Relaxed surfaces of Ta4AlC3 (P63/mmc)

Miller indices refer to the conventional cell with roughly a = 3.1 Å, c = 24.0 Å. A slab's termination, or an adsorbate's site, needn't be the most stable one. Unless it was free, the lattice is the bulk crystal's, which may come from another functional.

A (10-10) slab (8 Al, 24 C and 32 Ta atoms), relaxed in PBEsol:
64
Lattice="3.1111 0 0 0 24.0674 0 0 0 30.1676" pbc="T T F"
Al 0 18.051 7.642
Ta 1.556 15.932 8.653
Ta 1.556 20.169 8.653
C 0 14.633 9.234
C 0 21.468 9.234
Ta 1.556 13.439 10.301
Ta 1.556 22.662 10.301
Al 1.556 18.051 10.351
C 0 12.061 10.999
C 0 24.04 10.999
Ta 0 15.867 11.175
Ta 0 20.234 11.175
Ta 1.556 1.145 12.01
Ta 1.556 10.888 12.01
C 1.556 14.643 12.022
C 1.556 21.458 12.022
C 0 2.589 12.705
C 0 9.445 12.705
Ta 0 13.413 12.924
Ta 0 22.688 12.924
Al 0 18.051 12.982
Ta 1.556 3.704 13.649
Ta 1.556 8.329 13.649
C 1.556 12.043 13.724
C 1.556 24.059 13.724
Ta 1.556 15.85 13.822
Ta 1.556 20.252 13.822
Al 0 6.017 14.43
Ta 0 1.291 14.646
Ta 0 10.742 14.646
C 0 14.656 14.734
C 0 21.445 14.734
C 1.556 2.623 15.434
C 1.556 9.411 15.434
Ta 1.556 13.325 15.521
Ta 1.556 22.776 15.521
Al 1.556 18.051 15.738
Ta 0 3.816 16.346
Ta 0 8.218 16.346
C 0 0.009 16.444
C 0 12.025 16.444
Ta 0 15.738 16.519
Ta 0 20.363 16.519
Ta 1.556 1.379 17.244
Al 1.556 6.017 17.185
Ta 1.556 10.655 17.244
C 1.556 14.623 17.463
C 1.556 21.478 17.463
C 0 2.609 18.145
C 0 9.425 18.145
Ta 0 13.179 18.157
Ta 0 22.922 18.157
Ta 1.556 3.834 18.993
Ta 1.556 8.2 18.993
C 1.556 0.027 19.169
C 1.556 12.007 19.169
Al 0 6.017 19.817
Ta 0 1.405 19.867
Ta 0 10.629 19.867
C 1.556 2.599 20.933
C 1.556 9.435 20.933
Ta 0 3.898 21.514
Ta 0 8.135 21.514
Al 1.556 6.017 22.525

A (0001) slab (2 Al, 6 C and 8 Ta atoms), relaxed in PBEsol with the first 9 atoms held:
16
Lattice="3.1111 0 0 -1.5555 2.6943 0 0 0 36.734" pbc="T T F"
Ta 0 1.796 12.139
C 0 0 13.467
Ta 1.556 0.898 14.794
C 0 1.796 16.065
Ta 0 0 17.25
Al 1.556 0.898 19.484
Ta 0 0 21.717
C 0 1.796 22.903
Ta 1.556 0.898 24.173
Al 0 1.796 7.436
Ta 0 0 9.681
C 1.556 0.898 10.864
C 0 0 25.486
Ta 0 1.796 26.818
C 1.556 0.898 28.114
Ta 0 0 29.257

A (10-12) slab (8 Al, 24 C and 32 Ta atoms), relaxed in PBEsol:
64
Lattice="3.1111 0 0 0 24.6633 0 0 0 29.6992" pbc="T T F"
Ta 0 19.64 7.737
C 1.556 20.705 8.587
Al 0 17.064 8.756
Ta 1.556 14.805 9.388
C 0 13.423 9.675
Ta 0 21.625 9.897
Ta 1.556 19.07 10.179
Ta 1.556 12.035 10.463
C 1.556 22.819 10.85
C 0 10.542 10.852
C 0 20.061 11.306
Al 1.556 16.609 11.468
Ta 1.556 9.193 11.607
Ta 0 14.268 11.825
C 0 7.631 11.991
Ta 0 23.755 12.075
C 1.556 12.871 12.378
Ta 1.556 21.1 12.436
Ta 1.556 6.365 12.699
Ta 0 18.542 12.838
C 1.556 0.342 13.043
Ta 0 11.472 13.008
Al 0 3.972 13.058
C 1.556 9.967 13.514
C 0 22.281 13.507
C 1.556 19.505 13.977
Ta 0 1.292 14.139
Ta 0 8.51 14.171
Al 0 16.042 14.161
Ta 1.556 13.658 14.373
C 1.556 7.053 14.67
Ta 1.556 23.361 14.697
C 0 12.312 15.029
Ta 0 20.668 15.002
Ta 0 5.707 15.326
Al 1.556 3.324 15.538
Ta 1.556 10.855 15.528
Ta 1.556 18.074 15.56
C 0 24.523 15.722
C 0 9.398 16.185
C 1.556 21.748 16.192
Al 1.556 15.394 16.641
Ta 1.556 7.893 16.692
C 0 19.023 16.656
Ta 1.556 0.823 16.861
Ta 0 13.001 17
C 0 6.495 17.321
Ta 0 22.929 17.263
Ta 1.556 20.274 17.624
C 1.556 11.735 17.708
Ta 1.556 5.097 17.874
Ta 0 10.173 18.092
Al 0 2.756 18.231
C 1.556 23.968 18.393
C 1.556 8.823 18.847
C 0 21.21 18.849
Ta 0 7.33 19.236
Ta 0 0.296 19.52
Ta 1.556 22.403 19.803
C 1.556 5.943 20.024
Ta 0 4.561 20.311
Al 1.556 2.301 20.943
C 0 23.324 21.112
Ta 1.556 24.388 21.962

A (10-11) slab (8 Al, 24 C and 32 Ta atoms), relaxed in PBEsol with the first 40 atoms held:
64
Lattice="3.1111 0 0 1.5555 24.2177 0 0 0 30.2706" pbc="T T F"
Al 1.556 17.439 11.664
C 3.111 11.36 11.887
Ta 1.556 22.099 12.186
Ta 3.111 15.119 12.308
C 3.111 1.783 12.623
Ta 1.556 9.94 12.632
Ta 3.111 19.559 12.805
C 1.556 13.841 13.069
C 3.111 23.319 13.226
C 3.111 8.578 13.383
Ta 1.556 2.861 13.647
Ta 3.111 12.479 13.82
C 1.556 20.637 13.83
Ta 1.556 7.3 14.144
Ta 3.111 0.32 14.266
Al 3.111 17.139 14.342
C 1.556 11.06 14.565
Al 3.111 4.98 14.788
Ta 3.111 21.799 14.863
Ta 1.556 14.82 14.986
C 1.556 1.483 15.3
Ta 3.111 9.641 15.31
Ta 1.556 19.259 15.483
C 3.111 13.542 15.746
C 1.556 23.019 15.904
C 1.556 8.278 16.061
Ta 3.111 2.561 16.324
Ta 1.556 12.179 16.498
C 3.111 20.337 16.507
Ta 3.111 7 16.821
Ta 1.556 0.02 16.944
Al 1.556 16.839 17.019
C 3.111 10.76 17.242
Al 1.556 4.681 17.465
Ta 1.556 21.5 17.541
Ta 3.111 14.52 17.663
C 3.111 1.183 17.978
Ta 1.556 9.341 17.987
C 1.556 13.242 18.424
C 3.111 22.719 18.581
Ta 3.111 20.161 7.712
C 1.556 21.331 8.427
Al 3.111 17.631 9.008
Ta 3.111 22.39 9.638
Ta 1.556 15.388 9.821
Ta 1.556 19.828 10.151
C 3.111 14.044 10.281
C 1.556 23.677 10.499
C 3.111 20.948 11.163
Ta 1.556 12.776 11.26
Ta 1.556 0.482 11.669
C 3.111 8.011 18.739
Ta 1.556 2.288 18.96
Ta 3.111 11.76 19.07
Ta 1.556 6.697 19.448
Ta 1.556 23.981 19.514
Al 3.111 4.402 20.031
C 1.556 10.504 19.991
Ta 3.111 9.051 20.561
C 1.556 0.817 20.724
Ta 3.111 2.057 21.449
C 1.556 7.742 21.499
Ta 3.111 6.377 21.925
Al 1.556 4.11 22.639
